Relaxed structures: Fm-3m MgO(100) on R-3m CdCN2(11-20)

7 cells of MgO(100) on 2 of CdCN2(11-20), with [01-3] along [2-201]; the film is strained by +1.5% and −4.4% in the plane and +0.9% along its normal. The learned potential PET-MAD placed the film on the substrate, for up to three pairs of terminations. DFT then relaxed up to 6 Å on each side of the interface, with the rest of the substrate held and the rest of the film rigid, and the same atoms of each slab alone.

The strained slab of Fm-3m MgO(100) alone (63 Mg and 63 O atoms), relaxed in r2SCAN+rVV10:
126
Lattice="2.9054 5.6427 0 -7.6398 5.6427 0 0 0 30.24" pbc="T T F"
O -2.342 2.026 6.632
O -0.006 3.638 6.632
O -4.11 4.444 6.632
O 2.331 5.25 6.632
O -1.774 6.056 6.632
O -5.878 6.862 6.632
O -3.541 8.474 6.632
Mg -0.29 1.622 6.672
Mg -2.058 4.041 6.672
Mg -6.162 4.847 6.672
Mg 0.279 5.653 6.672
Mg -3.826 6.459 6.672
Mg -1.489 8.071 6.672
Mg -5.593 8.877 6.672
O -0.29 1.623 8.776
Mg -2.342 2.026 8.769
Mg -0.006 3.638 8.769
O -2.058 4.041 8.776
Mg -4.11 4.444 8.769
O -6.162 4.847 8.776
Mg 2.331 5.25 8.769
O 0.279 5.653 8.776
Mg -1.773 6.056 8.769
O -3.826 6.459 8.776
Mg -5.878 6.862 8.769
O -1.489 8.071 8.776
Mg -3.541 8.474 8.769
O -5.593 8.877 8.776
Mg -0.29 1.623 10.891
O -2.342 2.026 10.891
O -0.006 3.638 10.891
Mg -2.058 4.041 10.891
O -4.11 4.444 10.891
Mg -6.162 4.847 10.891
O 2.331 5.25 10.891
Mg 0.279 5.653 10.891
O -1.773 6.056 10.891
Mg -3.825 6.459 10.891
O -5.878 6.862 10.891
Mg -1.489 8.072 10.891
O -3.541 8.475 10.891
Mg -5.593 8.878 10.891
O -0.29 1.623 13.008
Mg -2.342 2.026 13.008
Mg -0.005 3.638 13.008
O -2.057 4.041 13.008
Mg -4.11 4.444 13.008
O -6.162 4.847 13.008
Mg 2.331 5.25 13.008
O 0.279 5.653 13.008
Mg -1.773 6.056 13.008
O -3.825 6.46 13.008
Mg -5.877 6.863 13.008
O -1.489 8.072 13.008
Mg -3.541 8.475 13.008
O -5.593 8.878 13.008
Mg -0.29 1.623 15.12
O -2.342 2.026 15.12
O -0.005 3.638 15.12
Mg -2.057 4.041 15.12
O -4.11 4.444 15.12
Mg -6.162 4.847 15.12
O 2.331 5.25 15.12
Mg 0.279 5.653 15.12
O -1.773 6.056 15.12
Mg -3.825 6.46 15.12
O -5.877 6.863 15.12
Mg -1.489 8.072 15.12
O -3.541 8.475 15.12
Mg -5.593 8.878 15.12
O -0.29 1.623 17.232
Mg -2.342 2.026 17.232
Mg -0.005 3.638 17.232
O -2.057 4.041 17.232
Mg -4.11 4.444 17.232
O -6.162 4.847 17.232
Mg 2.331 5.25 17.232
O 0.279 5.653 17.232
Mg -1.773 6.056 17.232
O -3.825 6.46 17.232
Mg -5.877 6.863 17.232
O -1.489 8.072 17.232
Mg -3.541 8.475 17.232
O -5.593 8.878 17.232
Mg -0.292 1.621 19.347
O -2.344 2.025 19.329
O -0.007 3.637 19.329
Mg -2.06 4.04 19.347
O -4.111 4.443 19.329
Mg -6.164 4.846 19.347
O 2.329 5.249 19.329
Mg 0.277 5.652 19.347
O -1.775 6.055 19.329
Mg -3.827 6.458 19.347
O -5.879 6.861 19.329
Mg -1.491 8.07 19.347
O -3.542 8.473 19.329
Mg -5.595 8.876 19.347
O -0.293 1.62 21.437
O -2.061 4.039 21.437
O -6.165 4.845 21.437
O 0.276 5.651 21.437
O -3.828 6.457 21.437
O -1.492 8.069 21.437
O -5.596 8.875 21.437
Mg -2.344 2.023 21.455
Mg -0.008 3.635 21.455
Mg -4.112 4.441 21.455
Mg 2.329 5.247 21.455
Mg -1.775 6.053 21.455
Mg -5.88 6.859 21.455
Mg -3.543 8.472 21.455
Mg -0.293 1.619 23.558
O -2.345 2.023 23.572
O -0.008 3.635 23.572
Mg -2.06 4.037 23.558
O -4.112 4.441 23.572
Mg -6.165 4.843 23.558
O 2.329 5.247 23.572
Mg 0.276 5.65 23.558
O -1.776 6.053 23.572
Mg -3.828 6.456 23.558
O -5.88 6.859 23.572
Mg -1.491 8.068 23.558
O -3.544 8.471 23.572
Mg -5.596 8.874 23.558
